Relaxed structures from a DFT study of a free-standing 3.04 nm thick (110) film of NiAl (Pm-3m); 15 atomic layers, with 8.6 H atoms/nm² adsorbed in an ordered layer on the top face

They can include metastable forms, forms that only their symmetry keeps from distorting, and reference structures, such as a clean host or a free molecule. Many lattices were held, and may come from another functional.

A film (15 Al, 1 H and 15 Ni atoms), relaxed in PBEsol:
31
Lattice="2.8616 0 0 0 4.0469 0 0 0 43.3" pbc="T T F"
Al 1.435 2.029 7.388
Ni 0.004 0.006 7.577
Al 1.434 0.007 9.49
Ni 0.004 2.03 9.511
Ni 0.001 0.004 11.507
Al 1.433 2.028 11.526
Ni 0 2.022 13.548
Al 1.431 4.046 13.544
Ni 2.859 0.001 15.575
Al 1.428 2.025 15.572
Al 1.426 0.005 17.599
Ni 2.857 2.029 17.595
Ni 2.854 0.001 19.625
Al 1.423 2.026 19.623
Al 1.421 0.007 21.649
Ni 2.851 2.03 21.652
Ni 2.85 0.016 23.673
Al 1.419 2.039 23.679
Al 1.419 0.017 25.704
Ni 2.849 2.04 25.708
Ni 2.849 0.016 27.736
Al 1.419 2.039 27.732
Al 1.419 0.018 29.76
Ni 2.851 2.041 29.755
Ni 2.849 0.017 31.769
Al 1.418 2.04 31.804
Al 1.419 0.014 33.786
Ni 2.846 2.037 33.88
Ni 2.859 0.016 35.76
Al 1.412 2.039 35.935
H 0.084 0.01 37.252

A film (15 Al, 1 H and 15 Ni atoms), relaxed in PBEsol:
31
Lattice="2.8616 0 0 0 4.0469 0 0 0 43.3" pbc="T T F"
Al 1.438 2.03 7.381
Ni 0.007 0.007 7.57
Al 1.436 0.008 9.487
Ni 0.005 2.031 9.506
Ni 0.002 0.006 11.506
Al 1.433 2.028 11.521
Al 1.431 0.001 13.543
Ni 2.861 2.024 13.547
Al 1.427 2.022 15.573
Ni 2.858 4.045 15.572
Al 1.424 0 17.6
Ni 2.855 2.024 17.599
Ni 2.852 0.002 19.63
Al 1.421 2.026 19.627
Al 1.419 0.008 21.654
Ni 2.85 2.032 21.655
Ni 2.849 0.015 23.679
Al 1.418 2.039 23.683
Al 1.419 0.017 25.704
Ni 2.849 2.041 25.71
Ni 2.85 0.017 27.725
Al 1.419 2.041 27.736
Al 1.42 0.018 29.753
Ni 2.851 2.042 29.763
Ni 2.851 0.015 31.781
Al 1.42 2.04 31.792
Al 1.419 0.014 33.768
Ni 2.851 2.038 33.848
Ni 2.847 0.016 35.612
Al 1.415 2.04 35.956
H 1.512 2.031 37.577

A film (15 Al, 1 H and 15 Ni atoms), relaxed in PBEsol:
31
Lattice="2.8616 0 0 0 4.0469 0 0 0 43.3" pbc="T T F"
Al 1.43 2.029 7.398
Ni 2.86 0.006 7.585
Al 1.43 0.006 9.5
Ni 2.861 2.03 9.521
Ni 0 0.005 11.518
Al 1.431 2.028 11.535
Al 1.432 0.004 13.556
Ni 0.001 2.026 13.557
Ni 0.002 0.006 15.584
Al 1.433 2.029 15.582
Al 1.435 0.007 17.608
Ni 0.004 2.03 17.606
Ni 0.007 0.007 19.634
Al 1.437 2.031 19.633
Al 1.44 0.007 21.657
Ni 0.01 2.031 21.658
Ni 0.012 0.006 23.68
Al 1.443 2.032 23.683
Al 1.446 0.021 25.708
Ni 0.015 2.043 25.709
Ni 0.018 0.045 27.736
Al 1.449 2.066 27.736
Al 1.452 0.066 29.761
Ni 0.021 2.089 29.763
Ni 0.023 0.098 31.785
Al 1.454 2.13 31.793
Al 1.456 0.169 33.804
Ni 0.025 2.207 33.832
Ni 0.027 0.126 35.759
Al 1.457 2.14 35.896
H 0.032 1.152 36.948

A film (15 Al, 1 H and 15 Ni atoms), relaxed in PBEsol:
31
Lattice="2.8616 0 0 0 4.0469 0 0 0 43.3" pbc="T T F"
Al 1.433 2.031 7.389
Ni 0.002 0.007 7.576
Al 1.433 0.007 9.49
Ni 0.002 2.03 9.511
Ni 0.002 0.004 11.505
Al 1.433 2.027 11.524
Al 1.433 0.001 13.539
Ni 0.002 2.024 13.543
Ni 0.002 0.003 15.566
Al 1.433 2.026 15.564
Al 1.433 0.003 17.589
Ni 0.002 2.027 17.583
Ni 0.002 0.004 19.613
Al 1.433 2.028 19.608
Al 1.433 0.008 21.633
Ni 0.002 2.031 21.634
Ni 0.002 0.011 23.651
Al 1.433 2.035 23.659
Al 1.433 0.015 25.681
Ni 0.002 2.038 25.683
Ni 0.002 0.02 27.713
Al 1.433 2.043 27.705
Al 1.433 0.019 29.728
Ni 0.002 2.043 29.733
Ni 0.002 0.019 31.726
Al 1.433 2.047 31.778
Al 1.433 0.046 33.755
Ni 0.002 2.072 33.842
Ni 0.002 0.05 35.797
Al 1.433 2.079 35.828
H 1.433 0.183 36.713

A film (15 Al, 1 H and 15 Ni atoms), relaxed in r2SCAN:
31
Lattice="2.8616 0 0 0 4.0469 0 0 0 43.3" pbc="T T F"
Al 1.433 2.029 7.395
Ni 0.002 0.006 7.566
Al 1.433 0.006 9.48
Ni 0.002 2.03 9.509
Ni 0.002 0.006 11.499
Al 1.433 2.029 11.518
Al 1.433 0.005 13.536
Ni 0.002 2.028 13.539
Ni 0.002 0.005 15.567
Al 1.433 2.028 15.561
Al 1.433 0.005 17.589
Ni 0.002 2.029 17.584
Ni 0.002 0.007 19.612
Al 1.433 2.03 19.612
Al 1.433 0.009 21.636
Ni 0.002 2.032 21.64
Ni 0.002 0.009 23.657
Al 1.433 2.033 23.664
Al 1.433 0.012 25.687
Ni 0.002 2.035 25.686
Ni 0.002 0.019 27.718
Al 1.433 2.042 27.707
Al 1.433 0.022 29.732
Ni 0.002 2.046 29.731
Ni 0.002 0.021 31.732
Al 1.433 2.048 31.774
Al 1.433 0.038 33.757
Ni 0.002 2.062 33.838
Ni 0.002 0.029 35.803
Al 1.433 2.059 35.817
H 1.433 0.223 36.713

A film (15 Al, 1 H and 15 Ni atoms), relaxed in r2SCAN:
31
Lattice="2.8616 0 0 0 4.0469 0 0 0 43.3" pbc="T T F"
Al 1.428 2.027 7.39
Ni 2.859 0.003 7.564
Al 1.428 0.003 9.478
Ni 2.859 2.026 9.508
Ni 2.859 0.003 11.496
Al 1.428 2.027 11.516
Al 1.428 0.006 13.534
Ni 2.859 2.03 13.537
Ni 2.859 0.006 15.567
Al 1.428 2.029 15.56
Al 1.428 0.003 17.589
Ni 2.859 2.027 17.585
Al 1.428 2.023 19.613
Ni 2.859 4.046 19.613
Ni 2.859 2.017 21.64
Al 1.428 4.041 21.637
Al 1.428 2.011 23.664
Ni 2.859 4.036 23.661
Ni 2.859 1.996 25.691
Al 1.428 4.019 25.688
Al 1.428 1.976 27.715
Ni 2.859 3.995 27.714
Ni 2.859 1.975 29.737
Al 1.428 3.998 29.738
Al 1.428 1.97 31.765
Ni 2.859 4.003 31.762
Ni 2.859 1.911 33.803
Al 1.428 3.947 33.779
Ni 2.859 3.997 35.738
Al 1.428 1.981 35.863
H 2.859 2.961 36.907
